Relaxed point defects in BiIn4Te3 (I4/mmm)

Each is one defect in a periodic cell, named by the atoms that it adds and removes. Nearby atoms may have rearranged, and its site needn't be the most stable one. Unless it was free, the lattice is the bulk crystal's, which may come from another functional.

One interstitial Cl atom (Bi8ClIn32Te24), relaxed in r2SCAN+rVV10 with the lattice free:
65
Lattice="-12.517 0.0567 0.0487 6.2387 -6.2387 12.4216 24.9377 -0.0171 24.8433" pbc="T T T"
In -6.231 -0.019 3.092
Te -3.107 -0.027 3.095
In 0.004 0 3.134
Te -9.364 0.029 3.174
In -3.077 -0.158 6.189
Te -6.185 0.023 6.231
Te 0.043 -0.039 6.211
In 3.153 0 6.179
In 3.117 -3.114 9.245
In -3.163 -3.128 9.335
Te -0.033 -3.12 9.268
Te 6.238 -3.028 9.28
Te -3.152 0.043 9.288
In -0.002 0.005 9.329
Te 3.115 -3.111 12.246
In -0.016 -3.098 12.317
In 3.101 0.02 12.317
In 6.258 -3.108 12.388
Bi -0.028 0.032 12.448
In 9.362 -0.022 12.436
In -3.15 -6.19 12.503
Bi 6.238 -6.234 12.495
Te -3.146 -3.06 12.471
In 3.159 -3.155 15.261
Te 0.042 -3.097 15.468
Te 6.269 -3.128 15.517
In 9.381 -3.131 15.511
Te 3.101 -0.039 15.468
In 6.262 -0.004 15.514
In 12.491 -0.027 15.54
Te 9.365 0.001 15.556
Cl 3.706 -3.702 18.149
In 12.317 -3.381 18.313
In 6.4 -3.158 18.611
Bi 9.432 -3.095 18.657
Te 6.219 -0.05 18.653
In 9.373 0.011 18.663
Bi 14.568 -2.104 19.632
Te 9.362 -6.202 21.689
In 12.493 -6.169 21.728
Te 6.2 -3.083 21.71
In 18.633 -0.029 21.728
In 9.37 -3.072 21.756
Te 12.346 -3.055 21.928
In 15.791 -3.327 22.043
Bi 12.474 -6.213 24.835
Bi 18.677 -0.01 24.835
In 21.811 -0.032 24.81
Te 9.303 -3.089 24.892
In 12.432 -3.085 24.924
Te 15.555 -3.091 24.948
In 18.725 -3.137 24.858
In 21.833 -3.156 27.933
Te 12.452 -3.11 28.018
In 15.586 -3.122 28.021
Te 18.702 -3.139 27.977
In 22.083 -6.092 30.734
In 24.941 -3.166 31.022
Te 18.588 -6.124 31.11
Bi 21.797 -3.206 31.079
Bi 15.561 -3.097 31.087
In 18.691 -3.148 31.085
Te 27.969 -6.251 34.123
In 18.605 -6.141 34.246
Te 21.757 -6.12 34.35
